Relaxed structures from a DFT study of these cases:
- HfCl4 adsorbed on a full inhibitor layer of acetic acid (bound by AcOH → C2H3O2* + ½ H2; 6.8 per nm²) on bare Co(0001)
- the reaction [C2H3O2]* + HfCl4 → Cl* + [C2H3O2]HfCl3* at a full inhibitor layer of acetic acid (bound by AcOH → C2H3O2* + ½ H2; 6.8 per nm²) on bare Co(0001)
- the reaction HfCl4 → HfCl3* + Cl* at a full inhibitor layer of acetic acid (bound by AcOH → C2H3O2* + ½ H2; 6.8 per nm²) on bare Co(0001)
- HfCl4 adsorbed on a full inhibitor layer of acetic acid (bound by AcOH → C2H3O2* + ½ H2; 6.8 per nm²), less one molecule per cell, on bare Co(0001)
- the reaction [C2H3O2]* + HfCl4 → Cl* + [C2H3O2]HfCl3* at a full inhibitor layer of acetic acid (bound by AcOH → C2H3O2* + ½ H2; 6.8 per nm²), less one molecule per cell, on bare Co(0001)

They can include metastable forms and reference structures, such as a clean host or a free molecule. Learned potentials proposed many of the starting structures, and made any amorphous part.

A slab (C18Co112H27O18, net moment 202.3 μB), relaxed in r2SCAN+rVV10 with the first 56 atoms held:
175
Lattice="13.0347 0 0 -6.5174 11.2884 0 0 0 25" pbc="T T F"
Co 3.724 0.537 6
Co 10.242 0.537 6
Co -0.466 1.344 6
Co 6.052 1.344 6
Co 1.862 2.15 6
Co 8.38 2.15 6
Co 4.19 2.957 6
Co 10.707 2.957 6
Co 0 3.763 6
Co 6.517 3.763 6
Co 2.328 4.569 6
Co 8.845 4.569 6
Co -1.862 5.375 6
Co 4.655 5.375 6
Co 0.465 6.182 6
Co 6.983 6.182 6
Co -3.724 6.988 6
Co 2.793 6.988 6
Co -1.397 7.794 6
Co 5.121 7.794 6
Co 0.931 8.601 6
Co 7.448 8.601 6
Co -3.259 9.407 6
Co 3.259 9.407 6
Co -0.931 10.213 6
Co 5.586 10.213 6
Co -5.121 11.02 6
Co 1.397 11.02 6
Co 5.121 0.269 8.001
Co 11.638 0.269 8.001
Co 0.931 1.075 8.001
Co 7.448 1.075 8.001
Co 3.259 1.881 8.001
Co 9.776 1.881 8.001
Co -0.931 2.688 8.001
Co 5.586 2.688 8.001
Co 1.397 3.494 8.001
Co 7.914 3.494 8.001
Co 3.724 4.3 8.001
Co 10.242 4.3 8.001
Co -0.465 5.107 8.001
Co 6.052 5.107 8.001
Co 1.862 5.913 8.001
Co 8.38 5.913 8.001
Co -2.328 6.719 8.001
Co 4.19 6.719 8.001
Co 0 7.526 8.001
Co 6.517 7.526 8.001
Co -4.19 8.332 8.001
Co 2.328 8.332 8.001
Co -1.862 9.138 8.001
Co 4.655 9.138 8.001
Co 0.466 9.945 8.001
Co 6.983 9.945 8.001
Co -3.724 10.751 8.001
Co 2.793 10.751 8.001
Co -0.472 1.358 10.048
Co 1.898 2.168 10.041
Co 8.394 2.159 10.031
Co 2.345 4.573 10.04
Co 0.474 6.206 10.043
Co 2.826 7.002 10.023
Co 7.467 8.601 10.037
Co -5.084 11.019 10.02
Co 3.743 0.542 10.117
Co 10.251 0.542 10.084
Co 6.037 1.359 10.077
Co 4.208 2.963 10.088
Co 10.724 2.974 10.074
Co 0.005 3.788 10.057
Co 6.53 3.768 10.068
Co 8.866 4.586 10.071
Co -1.844 5.381 10.057
Co 4.663 5.368 10.077
Co 6.998 6.183 10.079
Co -3.707 6.994 10.074
Co -1.383 7.81 10.052
Co 5.132 7.818 10.075
Co 0.935 8.618 10.055
Co -3.243 9.413 10.067
Co 3.287 9.436 10.075
Co -0.913 10.233 10.092
Co 5.58 10.227 10.066
Co 1.415 11.013 10.058
Co 0.946 1.055 11.87
Co 7.446 1.065 11.898
Co 1.884 5.942 11.912
Co 2.359 8.315 11.925
Co 6.981 9.978 11.888
Co 9.788 1.917 11.987
Co -0.886 2.671 12.034
Co 5.609 2.743 12.044
Co 1.384 3.462 11.965
Co 7.948 3.491 11.987
Co 3.65 4.296 12.022
Co 10.322 4.315 12.023
Co 6.045 5.138 12.01
Co -0.396 5.162 11.983
Co 8.394 5.878 12.029
Co -2.346 6.694 12
Co 4.236 6.744 12.008
Co 0.02 7.542 11.998
Co 6.558 7.553 11.992
Co -4.221 8.321 11.998
Co -1.904 9.194 12.026
Co 0.519 9.914 12.026
Co 5.175 0.266 12.097
Co 11.66 0.299 12.057
Co 3.257 1.877 12.055
Co 4.665 9.149 12.074
Co -3.732 10.746 12.061
Co 2.795 10.786 12.06
O -1.542 7.814 13.461
O 8.717 2.584 13.724
O 0.246 2.979 13.75
O 5.225 6.002 13.758
O 7.749 8.117 13.757
O -0.039 5.181 13.941
O 11.97 0.104 14.01
O 5.559 0.494 14.038
O 2.967 1.804 14.018
O 5.764 2.722 14.023
O 10.362 4.06 14.014
O 3.541 4.559 14.022
O 8.243 5.957 14.043
O 0.819 9.503 13.958
O -4.2 10.951 13.991
O 4.885 9.222 14.051
O 2.553 10.908 14.052
C 9.468 3.326 14.47
C 0.096 4.052 14.453
C 4.403 5.324 14.489
C 7.934 7.075 14.499
C 2.525 0.768 14.578
C 5.685 1.615 14.614
C 1.703 10.152 14.591
C 5.216 10.304 14.61
C -1.834 7.75 14.792
H -2.945 9.506 15.105
H -1.221 9.784 15.083
O -2.015 6.703 15.359
C -1.985 9.092 15.432
C 9.224 3.272 15.943
C 0.118 3.916 15.939
C 2.175 0.848 16.037
C 4.521 5.516 15.968
C 7.754 7.272 15.97
H 1.096 1.012 16.102
C 5.792 1.6 16.114
H 8.179 3.53 16.123
C 1.745 9.965 16.082
C 5.396 10.292 16.103
H -0.429 3.02 16.232
H 4.394 6.575 16.2
H 6.72 7.572 16.151
H 9.379 2.249 16.296
H 1.158 3.793 16.255
H 5.529 5.232 16.278
H -4.634 8.084 16.304
H 2.162 8.976 16.287
H 6.455 10.12 16.312
H 6.84 1.437 16.38
H -0.309 4.805 16.395
H 5.208 0.781 16.53
H 2.685 1.684 16.511
H 5.473 2.553 16.532
H 9.88 3.967 16.46
H 3.781 4.92 16.497
H 7.995 6.362 16.514
H -1.978 8.983 16.516
H 0.737 9.985 16.494
H -4.109 11.2 16.543
H 5.119 11.257 16.527
H 4.818 9.491 16.558
H 2.372 10.719 16.554
